Relaxed structures: Mg3N2

Biaxial strain was applied to Mg3N2 in the (0001) plane. Positive strain is tensile. The atoms and the rest of the lattice relaxed, so that the only stress is the imposed one.

Mg3N2 (P63/mmc), relaxed in r2SCAN (VASP):
{"group": "P6_3/mmc", "cell": {"a": 3.454, "c": 12.064}, "sites": [["Mg", "2b", 0, 0, 0.25], ["Mg", "4f", "1/3", "2/3", 0.0793], ["N", "2a", 0, 0, 0], ["N", "2c", "1/3", "2/3", 0.25]]}

Mg3N2 (P63/mmc), relaxed in optB88-vdW (SIESTA):
{"group": "P6_3/mmc", "cell": {"a": 3.496, "c": 12.295}, "sites": [["Mg", "2b", 0, 0, 0.25], ["Mg", "4f", "1/3", "2/3", 0.0797], ["N", "2a", 0, 0, 0], ["N", "2c", "1/3", "2/3", 0.25]]}

Mg3N2 (P63/mmc), +1% biaxial strain in the (0001) plane, relaxed in r2SCAN (VASP):
{"group": "P6_3/mmc", "cell": {"a": 3.489, "c": 12.01}, "sites": [["Mg", "2b", 0, 0, 0.25], ["Mg", "4f", "1/3", "2/3", 0.0792], ["N", "2a", 0, 0, 0], ["N", "2c", "1/3", "2/3", 0.25]]}

Mg3N2 (P63/mmc), +1% biaxial strain in the (0001) plane, relaxed in PBEsol (VASP):
{"group": "P6_3/mmc", "cell": {"a": 3.495, "c": 12.062}, "sites": [["Mg", "2b", 0, 0, 0.25], ["Mg", "4f", "1/3", "2/3", 0.0794], ["N", "2a", 0, 0, 0], ["N", "2c", "1/3", "2/3", 0.25]]}

Mg3N2 (P63/mmc), +1% biaxial strain in the (0001) plane, relaxed in SCAN+rVV10 (VASP):
{"group": "P6_3/mmc", "cell": {"a": 3.479, "c": 11.969}, "sites": [["Mg", "2b", 0, 0, 0.25], ["Mg", "4f", "1/3", "2/3", 0.0792], ["N", "2a", 0, 0, 0], ["N", "2c", "1/3", "2/3", 0.25]]}

Mg3N2 (P63/mmc), +1% biaxial strain in the (0001) plane, relaxed in optB88-vdW (SIESTA):
{"group": "P6_3/mmc", "cell": {"a": 3.531, "c": 12.234}, "sites": [["Mg", "2b", 0, 0, 0.25], ["Mg", "4f", "1/3", "2/3", 0.0795], ["N", "2a", 0, 0, 0], ["N", "2c", "1/3", "2/3", 0.25]]}

Mg3N2 (P63/mmc), +2% biaxial strain in the (0001) plane, relaxed in r2SCAN (VASP):
{"group": "P6_3/mmc", "cell": {"a": 3.523, "c": 11.956}, "sites": [["Mg", "2b", 0, 0, 0.25], ["Mg", "4f", "1/3", "2/3", 0.079], ["N", "2a", 0, 0, 0], ["N", "2c", "1/3", "2/3", 0.25]]}

Mg3N2 (P63/mmc), +2% biaxial strain in the (0001) plane, relaxed in PBEsol (VASP):
{"group": "P6_3/mmc", "cell": {"a": 3.53, "c": 12.007}, "sites": [["Mg", "2b", 0, 0, 0.25], ["Mg", "4f", "1/3", "2/3", 0.0792], ["N", "2a", 0, 0, 0], ["N", "2c", "1/3", "2/3", 0.25]]}

Mg3N2 (P63/mmc), +2% biaxial strain in the (0001) plane, relaxed in SCAN+rVV10 (VASP):
{"group": "P6_3/mmc", "cell": {"a": 3.513, "c": 11.916}, "sites": [["Mg", "2b", 0, 0, 0.25], ["Mg", "4f", "1/3", "2/3", 0.0791], ["N", "2a", 0, 0, 0], ["N", "2c", "1/3", "2/3", 0.25]]}

Mg3N2 (P63/mmc), +2% biaxial strain in the (0001) plane, relaxed in optB88-vdW (SIESTA):
{"group": "P6_3/mmc", "cell": {"a": 3.566, "c": 12.183}, "sites": [["Mg", "2b", 0, 0, 0.25], ["Mg", "4f", "1/3", "2/3", 0.0794], ["N", "2a", 0, 0, 0], ["N", "2c", "1/3", "2/3", 0.25]]}

Mg3N2 (P63/mmc), +3% biaxial strain in the (0001) plane, relaxed in r2SCAN (VASP):
{"group": "P6_3/mmc", "cell": {"a": 3.558, "c": 11.902}, "sites": [["Mg", "2b", 0, 0, 0.25], ["Mg", "4f", "1/3", "2/3", 0.0788], ["N", "2a", 0, 0, 0], ["N", "2c", "1/3", "2/3", 0.25]]}

Mg3N2 (P63/mmc), +3% biaxial strain in the (0001) plane, relaxed in PBEsol (VASP):
{"group": "P6_3/mmc", "cell": {"a": 3.564, "c": 11.952}, "sites": [["Mg", "2b", 0, 0, 0.25], ["Mg", "4f", "1/3", "2/3", 0.079], ["N", "2a", 0, 0, 0], ["N", "2c", "1/3", "2/3", 0.25]]}

Mg3N2 (P63/mmc), +3% biaxial strain in the (0001) plane, relaxed in SCAN+rVV10 (VASP):
{"group": "P6_3/mmc", "cell": {"a": 3.548, "c": 11.863}, "sites": [["Mg", "2b", 0, 0, 0.25], ["Mg", "4f", "1/3", "2/3", 0.0789], ["N", "2a", 0, 0, 0], ["N", "2c", "1/3", "2/3", 0.25]]}

Mg3N2 (P63/mmc), +3% biaxial strain in the (0001) plane, relaxed in optB88-vdW (SIESTA):
{"group": "P6_3/mmc", "cell": {"a": 3.601, "c": 12.126}, "sites": [["Mg", "2b", 0, 0, 0.25], ["Mg", "4f", "1/3", "2/3", 0.0793], ["N", "2a", 0, 0, 0], ["N", "2c", "1/3", "2/3", 0.25]]}

Mg3N2 (P63/mmc), +3% biaxial strain in the (0001) plane, other dimensions held, relaxed in r2SCAN (VASP):
{"group": "P6_3/mmc", "cell": {"a": 3.558, "c": 12.064}, "sites": [["Mg", "2b", 0, 0, 0.25], ["Mg", "4f", "1/3", "2/3", 0.0792], ["N", "2a", 0, 0, 0], ["N", "2c", "1/3", "2/3", 0.25]]}

Mg3N2 (P63/mmc), +3% biaxial strain in the (0001) plane, other dimensions held, relaxed in PBEsol (VASP):
{"group": "P6_3/mmc", "cell": {"a": 3.564, "c": 12.118}, "sites": [["Mg", "2b", 0, 0, 0.25], ["Mg", "4f", "1/3", "2/3", 0.0794], ["N", "2a", 0, 0, 0], ["N", "2c", "1/3", "2/3", 0.25]]}

Mg3N2 (P63/mmc), +3% biaxial strain in the (0001) plane, other dimensions held, relaxed in SCAN+rVV10 (VASP):
{"group": "P6_3/mmc", "cell": {"a": 3.548, "c": 12.022}, "sites": [["Mg", "2b", 0, 0, 0.25], ["Mg", "4f", "1/3", "2/3", 0.0793], ["N", "2a", 0, 0, 0], ["N", "2c", "1/3", "2/3", 0.25]]}

Mg3N2 (P63/mmc), +3% biaxial strain in the (0001) plane, other dimensions held, relaxed in optB88-vdW (SIESTA):
{"group": "P6_3/mmc", "cell": {"a": 3.601, "c": 12.296}, "sites": [["Mg", "2b", 0, 0, 0.25], ["Mg", "4f", "1/3", "2/3", 0.0795], ["N", "2a", 0, 0, 0], ["N", "2c", "1/3", "2/3", 0.25]]}
